Relaxed structures: In0.375Ga0.625As0.875Sb0.125/In0.0625Al0.625Ga0.3125As0.4375Sb0.5625 on InP(001)

Each layer is strained to the substrate's lattice, and an alloy is one quasirandom cell.

A superlattice of the two layers (Al14As33Ga24In10Sb15), relaxed in r2SCAN:
96
Lattice="8.3226 0 0 0 8.3226 0 0 0 35.6607" pbc="T T T"
Ga 4.124 4.138 0.721
In 4.143 0.024 0.764
In 0.028 0.08 0.843
In 0.052 4.082 0.81
As 6.125 4.138 2.193
As 6.225 0.028 2.349
As 2.215 4.132 2.303
As 2.108 0.031 2.426
Ga 6.21 6.206 3.594
Ga 6.19 2.125 3.669
Ga 2.126 6.211 3.687
Ga 2.142 2.118 3.77
As 8.289 6.142 4.944
As 8.284 2.191 5.023
As 4.21 6.236 5.062
As 4.214 2.085 5.169
Ga 4.254 4.202 6.489
Ga 8.222 4.203 6.452
Ga 4.258 8.277 6.495
In 8.24 8.295 6.473
Sb 2.069 4.234 7.942
As 6.243 4.252 7.935
Sb 2.184 8.244 8.073
As 6.145 8.224 8.051
In 6.201 2.114 9.489
Ga 6.204 6.198 9.48
In 2.118 2.128 9.708
Ga 2.111 6.187 9.658
As 8.277 6.227 10.89
As 4.203 6.121 11.024
As 8.258 2.078 11.096
As 4.228 2.199 11.224
Ga 4.205 4.21 12.629
In 8.282 4.213 12.581
In 4.188 8.272 12.579
In 8.291 8.254 12.564
As 2.16 4.196 14.038
As 2.072 8.294 14.12
As 6.164 4.198 14.153
As 6.246 8.291 14.188
Ga 2.079 2.106 15.409
Ga 6.241 2.078 15.492
Ga 2.095 6.221 15.481
Ga 6.228 6.248 15.57
As 0.035 2.092 16.846
As 4.121 2.061 16.824
As 0.034 6.233 16.893
As 4.125 6.252 16.92
Al 4.143 4.118 18.189
Ga 0.014 4.152 18.25
Al 0.119 0.011 18.261
Al 4.047 0.034 18.256
Sb 6.234 0.026 19.719
As 2.093 0.024 19.77
Sb 2.097 4.141 19.827
Sb 6.221 4.122 19.795
Ga 2.085 1.971 21.33
Al 6.131 6.271 21.294
Ga 2.155 6.356 21.253
Ga 6.239 2.033 21.386
As 4.151 6.302 22.735
As 0.009 1.995 22.756
As 4.153 2.028 22.757
Sb 8.313 6.287 22.76
Ga 4.162 4.168 24.045
Al 8.308 4.029 24.123
Al 4.168 -0.001 24.219
Al 8.305 0.09 24.33
Sb 2.102 4.214 25.63
As 2.106 8.287 25.608
As 6.204 0.046 25.693
Sb 6.206 4.128 25.716
Al 2.084 6.37 27.128
Al 6.241 6.38 27.154
In 2.17 1.994 27.263
Al 6.136 1.953 27.271
As 4.248 1.997 28.836
Sb 0.017 6.329 28.774
Sb 4.15 6.298 28.758
Sb 8.246 2.023 28.876
Al 4.192 4.045 30.17
Ga 8.308 4.201 30.313
Al 4.094 0.09 30.375
Al 0.108 8.31 30.538
Sb 2.13 4.136 31.805
As 2.161 0.04 31.925
Sb 6.204 4.153 31.866
Sb 6.197 0.011 31.964
Ga 2.232 6.301 33.315
Ga 2.107 2.041 33.421
Ga 6.24 2.11 33.522
Al 6.088 6.214 33.486
As 0.04 2.069 34.81
Sb 0.052 6.254 34.781
As 4.142 2.163 34.881
As 4.112 6.163 34.926
